Relaxed surfaces of Rh6Sn5B2 (P-62m)

Miller indices refer to the conventional cell with roughly a = 6.5 Å, c = 5.6 Å. A slab's termination, or an adsorbate's site, needn't be the most stable one. Unless it was free, the lattice is the bulk crystal's, which may come from another functional.

A (10-10) slab with H added as an adsorbate (B4HRh12Sn10), relaxed in RPBE with the first 17 atoms held:
27
Lattice="5.6481 0 0 0 6.7129 0 0 0 24.857" pbc="T T F"
Sn 0 2.222 5.764
Sn 2.824 6.587 6.568
Rh 1.467 4.214 6.939
Rh 4.181 4.214 6.939
Sn 0 6.078 8.141
B 0 3.339 8.247
Rh 1.438 1.665 8.268
Rh 4.21 1.665 8.268
B 2.824 3.352 8.302
Rh 1.422 4.179 9.77
Rh 4.226 4.179 9.77
Sn 2.824 6.688 10.231
Sn 0 1.966 10.598
Sn 0 5.322 11.759
Sn 2.824 3.331 12.126
Rh 1.422 0.822 12.587
Rh 4.226 0.822 12.587
B 2.824 6.702 14.03
Rh 1.433 5.007 14.079
Rh 4.215 5.007 14.079
B 0 6.68 14.107
Sn 0 2.698 14.209
Rh 1.474 0.818 15.467
Rh 4.174 0.818 15.467
Sn 2.824 3.226 15.765
H 2.824 0.299 16.509
Sn 0 5.56 16.665

A (10-10) slab with H added as an adsorbate (B4HRh12Sn10), relaxed in RPBE with the first 17 atoms held:
27
Lattice="5.6481 0 0 0 6.7129 0 0 0 24.857" pbc="T T F"
Sn 0 2.222 5.764
Sn 2.824 6.587 6.568
Rh 1.467 4.214 6.939
Rh 4.181 4.214 6.939
Sn 0 6.078 8.141
B 0 3.339 8.247
Rh 1.438 1.665 8.268
Rh 4.21 1.665 8.268
B 2.824 3.352 8.302
Rh 1.422 4.179 9.77
Rh 4.226 4.179 9.77
Sn 2.824 6.688 10.231
Sn 0 1.966 10.598
Sn 0 5.322 11.759
Sn 2.824 3.331 12.126
Rh 1.422 0.822 12.587
Rh 4.226 0.822 12.587
B 2.81 0.009 14.053
Rh 1.434 5.029 14.078
Rh 4.207 5.04 14.102
B 0.021 6.701 14.113
Sn 0.004 2.727 14.173
Rh 1.47 0.858 15.435
Rh 4.222 0.882 15.432
Sn 2.813 3.244 15.755
Sn 5.614 5.589 16.643
H 4.419 1.126 17.025

A (10-10) slab with CH3 added as an adsorbate (B4CH3Rh12Sn10), relaxed in RPBE with the first 17 atoms held:
30
Lattice="5.6481 0 0 0 6.7129 0 0 0 24.857" pbc="T T F"
Sn 0 2.222 5.764
Sn 2.824 6.587 6.568
Rh 1.467 4.214 6.939
Rh 4.181 4.214 6.939
Sn 0 6.078 8.141
B 0 3.339 8.247
Rh 1.438 1.665 8.268
Rh 4.21 1.665 8.268
B 2.824 3.352 8.302
Rh 1.422 4.179 9.77
Rh 4.226 4.179 9.77
Sn 2.824 6.688 10.231
Sn 0 1.966 10.598
Sn 0 5.322 11.759
Sn 2.824 3.331 12.126
Rh 1.422 0.822 12.587
Rh 4.226 0.822 12.587
B 2.824 0.008 14.062
Rh 1.442 5.03 14.114
Rh 4.205 5.03 14.113
B 5.647 6.705 14.086
Sn 5.647 2.752 14.288
Rh 1.472 0.879 15.417
Rh 4.175 0.879 15.417
Sn 2.825 3.26 15.93
Sn 0 5.666 16.537
C 2.828 3.763 18.107
H 2.817 4.845 18.283
H 1.939 3.297 18.549
H 3.729 3.315 18.545

A (10-10) slab with CH3 added as an adsorbate (B4CH3Rh12Sn10), relaxed in RPBE with the first 17 atoms held:
30
Lattice="5.6481 0 0 0 6.7129 0 0 0 24.857" pbc="T T F"
Sn 0 2.222 5.764
Sn 2.824 6.587 6.568
Rh 1.467 4.214 6.939
Rh 4.181 4.214 6.939
Sn 0 6.078 8.141
B 0 3.339 8.247
Rh 1.438 1.665 8.268
Rh 4.21 1.665 8.268
B 2.824 3.352 8.302
Rh 1.422 4.179 9.77
Rh 4.226 4.179 9.77
Sn 2.824 6.688 10.231
Sn 0 1.966 10.598
Sn 0 5.322 11.759
Sn 2.824 3.331 12.126
Rh 1.422 0.822 12.587
Rh 4.226 0.822 12.587
Rh 1.435 5.029 14.038
B 2.823 0.028 14.064
Rh 4.207 5.016 14.066
B 5.639 6.71 14.124
Sn 5.609 2.691 14.183
Rh 1.44 0.841 15.44
Rh 4.151 0.828 15.506
Sn 2.77 3.277 15.702
Sn 0.021 5.444 16.54
C 3.846 0.915 17.674
H 2.774 1.053 17.881
H 4.394 1.782 18.07
H 4.158 0.023 18.241
